Relaxed structures from a DFT study of one Co atom on free-standing monolayer 1H-WSe2 with two Se vacancies, one in each face and as close as they can be

They can include metastable forms and reference structures, such as a clean host or a free molecule. Learned potentials proposed many of the starting structures, and made any amorphous part.

A slab (CoSe52W27, net moment 1 μB), relaxed in r2SCAN+rVV10:
80
Lattice="14.8463 8.5715 0 -14.8463 8.5715 0 0 0 17" pbc="T T F"
Se 1.569 2.722 6.741
Se -1.616 2.803 6.705
Se -6.603 5.711 6.722
Se -3.296 5.699 6.719
Se -0.001 5.69 6.723
Se 3.28 5.661 6.728
Se 6.602 5.7 6.727
Se 4.957 8.55 6.726
Se -11.696 8.555 6.741
Se -8.295 8.568 6.728
Se -4.956 8.576 6.726
Se -1.652 8.568 6.722
Se 1.652 8.556 6.722
Se 8.291 8.567 6.726
Se 11.676 8.587 6.735
Se -9.932 11.4 6.732
Se -6.601 11.426 6.727
Se 0.001 11.434 6.721
Se 3.295 11.426 6.719
Se 6.602 11.415 6.722
Se 9.91 11.414 6.721
Se -3.274 11.455 6.726
Se -4.913 14.298 6.726
Se 1.627 14.329 6.705
Se 4.935 14.283 6.723
Se -1.564 14.378 6.735
W -1.455 0.938 8.382
W 3.255 3.747 8.393
W -3.286 3.786 8.381
W -0.023 3.775 8.391
W 1.644 6.644 8.387
W 4.94 6.637 8.387
W -8.262 6.66 8.387
W -4.947 6.66 8.384
W -1.65 6.654 8.384
W 8.269 6.66 8.387
W -13.46 9.361 8.41
W -9.965 9.503 8.393
W -6.621 9.517 8.387
W -3.295 9.536 8.386
W 0.003 9.519 8.384
W 3.302 9.515 8.384
W 6.618 9.508 8.386
W 9.954 9.52 8.387
W -8.262 12.364 8.389
W -4.936 12.389 8.387
W -1.616 12.419 8.387
W 1.644 12.391 8.381
W 4.946 12.373 8.384
W 8.253 12.372 8.384
W 3.267 15.222 8.391
W -3.246 15.261 8.388
W 0.095 15.402 8.383
Se -6.6 5.71 10.047
Se -3.297 5.698 10.047
Se 3.282 5.669 10.05
Se 6.603 5.702 10.048
Se -8.288 8.566 10.05
Se -4.954 8.574 10.044
Se -1.651 8.567 10.047
Se 1.652 8.558 10.047
Se 4.956 8.552 10.044
Se 8.288 8.566 10.048
Se 11.681 8.583 10.047
Se -6.599 11.425 10.048
Se 0.005 11.43 10.046
Se 3.294 11.425 10.047
Se 6.602 11.416 10.047
Se 9.909 11.419 10.046
Se -3.276 11.453 10.048
Se -4.916 14.296 10.047
Se -1.565 14.384 10.047
Se 1.573 2.739 10.053
Se -1.63 2.805 10.06
Se -0.005 5.697 10.052
Se -11.679 8.55 10.053
Se -9.926 11.403 10.051
Se 1.623 14.315 10.06
Se 4.939 14.277 10.052
Co -0.133 17.058 10.295

A slab (CoSe52W27, net moment 1 μB), relaxed in r2SCAN+rVV10:
80
Lattice="14.8463 8.5715 0 -14.8463 8.5715 0 0 0 17" pbc="T T F"
Se -1.574 2.752 6.742
Se 1.612 2.834 6.705
Se -4.919 2.858 6.733
Se 4.932 2.872 6.722
Se -6.607 5.73 6.728
Se -3.286 5.691 6.729
Se -0.004 5.72 6.724
Se 3.292 5.729 6.719
Se 6.598 5.741 6.723
Se 9.906 5.742 6.724
Se -9.939 5.756 6.727
Se -11.682 8.617 6.736
Se -8.296 8.596 6.727
Se -4.962 8.579 6.727
Se -1.657 8.585 6.723
Se 1.647 8.598 6.723
Se 4.951 8.606 6.727
Se 8.29 8.598 6.729
Se 11.692 8.585 6.742
Se -6.607 11.445 6.723
Se -3.3 11.455 6.72
Se -0.006 11.463 6.722
Se 3.269 11.485 6.727
Se 6.596 11.456 6.728
Se -1.633 14.358 6.706
Se 1.558 14.407 6.736
W -1.389 0.821 8.411
W 1.448 0.97 8.383
W -6.59 3.822 8.391
W -3.259 3.777 8.394
W 0.018 3.806 8.392
W 3.281 3.817 8.382
W 6.589 3.831 8.386
W -11.606 6.718 8.389
W -8.274 6.69 8.388
W -4.945 6.667 8.388
W -1.649 6.674 8.388
W 1.645 6.685 8.385
W 4.942 6.691 8.385
W 8.257 6.689 8.388
W -6.624 9.537 8.387
W -3.307 9.545 8.385
W -0.008 9.549 8.386
W 6.616 9.547 8.388
W 9.961 9.533 8.395
W -9.96 9.55 8.388
W 3.291 9.566 8.387
W -4.951 12.403 8.385
W -1.649 12.42 8.382
W 1.611 12.449 8.388
W 4.931 12.419 8.388
W -3.271 15.252 8.393
W -0.1 15.431 8.383
Se 4.932 2.878 10.047
Se -6.608 5.732 10.049
Se 3.292 5.728 10.048
Se 6.596 5.74 10.049
Se -9.936 5.754 10.048
Se -11.687 8.613 10.048
Se -8.294 8.596 10.049
Se -4.961 8.582 10.045
Se -1.657 8.588 10.048
Se 1.646 8.597 10.048
Se 4.949 8.604 10.045
Se -6.607 11.446 10.048
Se -3.299 11.455 10.048
Se -0.011 11.46 10.047
Se 3.271 11.483 10.049
Se 6.594 11.455 10.049
Se 1.559 14.413 10.047
Se -1.577 2.769 10.054
Se 1.626 2.836 10.061
Se -4.925 2.862 10.052
Se -3.287 5.699 10.051
Se 0 5.727 10.053
Se 9.902 5.735 10.053
Se 8.283 8.596 10.051
Se 11.675 8.58 10.054
Se -1.628 14.344 10.061
Co -14.715 8.514 10.295

A slab (CoSe52W27, net moment 1 μB), relaxed in r2SCAN+rVV10:
80
Lattice="14.8463 8.5715 0 -14.8463 8.5715 0 0 0 17" pbc="T T F"
Se 1.604 2.799 6.742
Se 4.934 2.872 6.745
Se 0.001 5.713 6.747
Se 3.291 5.717 6.744
Se 6.603 5.741 6.746
Se 9.919 5.749 6.748
Se -8.285 8.596 6.75
Se -4.953 8.589 6.75
Se -1.651 8.589 6.745
Se 1.651 8.595 6.745
Se -6.599 11.451 6.745
Se -3.286 11.47 6.744
Se 0 11.468 6.744
Se 3.28 11.483 6.75
Se -1.602 14.388 6.741
Se -1.588 2.775 6.757
Se -4.927 2.867 6.754
Se -6.606 5.736 6.753
Se -3.287 5.703 6.751
Se -9.936 5.76 6.761
Se -11.668 8.605 6.755
Se 4.952 8.601 6.75
Se 8.285 8.602 6.751
Se 11.67 8.594 6.757
Se 6.596 11.459 6.753
Se 1.582 14.407 6.754
W -1.437 0.854 8.433
W 1.464 0.916 8.423
W -6.591 3.828 8.416
W -3.267 3.789 8.414
W 0.012 3.797 8.416
W 3.279 3.803 8.407
W 6.594 3.831 8.407
W -11.605 6.723 8.421
W -8.267 6.695 8.415
W -4.943 6.676 8.412
W -1.645 6.676 8.409
W 1.648 6.681 8.408
W 4.943 6.685 8.407
W 8.263 6.693 8.41
W 11.585 6.698 8.416
W -9.948 9.549 8.411
W -6.615 9.543 8.409
W 6.614 9.549 8.412
W 9.953 9.54 8.415
W -3.298 9.554 8.407
W -0.001 9.551 8.407
W 3.294 9.563 8.409
W -4.942 12.41 8.408
W -1.634 12.436 8.407
W 1.623 12.446 8.41
W 4.935 12.418 8.415
W -0.041 15.45 8.422
Se -1.588 2.781 10.076
Se 1.617 2.807 10.082
Se -4.929 2.869 10.076
Se 4.938 2.878 10.07
Se -6.603 5.738 10.076
Se -3.286 5.708 10.073
Se 0.003 5.723 10.074
Se 3.292 5.718 10.07
Se 6.601 5.74 10.07
Se 9.913 5.742 10.074
Se -9.929 5.756 10.076
Se -11.664 8.623 10.078
Se -8.282 8.602 10.074
Se -4.952 8.592 10.068
Se -1.651 8.591 10.069
Se 1.649 8.595 10.07
Se 4.95 8.598 10.068
Se 8.28 8.598 10.074
Se 11.666 8.59 10.077
Se -6.599 11.452 10.07
Se -3.286 11.467 10.07
Se -0.003 11.462 10.07
Se 3.276 11.477 10.074
Se 6.596 11.456 10.076
Se -1.601 14.373 10.082
Se 1.567 14.395 10.078
Co -0.03 0.037 10.259

A slab (CoSe52W27, net moment 3 μB), relaxed in r2SCAN+rVV10:
80
Lattice="14.8463 8.5715 0 -14.8463 8.5715 0 0 0 17" pbc="T T F"
Se -1.571 2.731 6.741
Se -4.917 2.837 6.732
Se 1.614 2.814 6.704
Se 4.934 2.852 6.721
Se -9.936 5.736 6.726
Se -6.605 5.709 6.727
Se -3.283 5.671 6.728
Se -0.001 5.7 6.723
Se 3.294 5.709 6.719
Se 6.6 5.72 6.722
Se 9.909 5.721 6.723
Se -11.68 8.597 6.735
Se -8.294 8.576 6.726
Se -4.96 8.559 6.726
Se -1.655 8.565 6.722
Se 1.649 8.577 6.722
Se 4.954 8.586 6.726
Se 8.293 8.578 6.728
Se 11.695 8.566 6.742
Se -6.605 11.425 6.722
Se -3.298 11.434 6.718
Se -0.004 11.442 6.721
Se 6.599 11.435 6.727
Se 3.271 11.464 6.726
Se -1.631 14.337 6.704
Se 1.561 14.386 6.735
W -1.386 0.801 8.411
W 1.45 0.951 8.383
W -6.587 3.802 8.39
W -3.257 3.757 8.393
W 0.02 3.786 8.392
W 3.283 3.797 8.381
W 6.591 3.81 8.385
W -4.942 6.647 8.387
W -11.604 6.698 8.388
W -8.272 6.67 8.387
W -1.647 6.654 8.387
W 1.647 6.664 8.384
W 4.945 6.67 8.384
W 8.26 6.669 8.387
W -9.958 9.53 8.387
W -6.621 9.517 8.386
W -3.305 9.524 8.384
W -0.005 9.528 8.384
W 3.293 9.545 8.386
W 6.618 9.527 8.387
W 9.964 9.512 8.394
W -4.949 12.383 8.384
W -1.647 12.399 8.38
W 1.614 12.428 8.387
W 4.934 12.399 8.387
W -3.269 15.231 8.391
W -0.097 15.409 8.382
Se 4.935 2.857 10.046
Se -9.933 5.734 10.047
Se -6.606 5.712 10.048
Se -3.284 5.678 10.05
Se 3.295 5.708 10.047
Se 6.598 5.719 10.048
Se -11.685 8.593 10.047
Se -8.292 8.576 10.048
Se -4.959 8.562 10.044
Se -1.655 8.568 10.047
Se 1.648 8.577 10.047
Se 4.952 8.583 10.044
Se -6.604 11.426 10.047
Se -3.296 11.434 10.047
Se -0.008 11.439 10.046
Se 6.596 11.435 10.048
Se 3.273 11.462 10.048
Se 1.562 14.392 10.046
Se -1.575 2.749 10.054
Se -4.923 2.841 10.051
Se 1.628 2.817 10.061
Se 0.002 5.707 10.052
Se 8.286 8.575 10.05
Se 11.678 8.56 10.053
Se -4.942 14.286 10.052
Se -1.625 14.323 10.06
Co 0.135 17.062 10.296
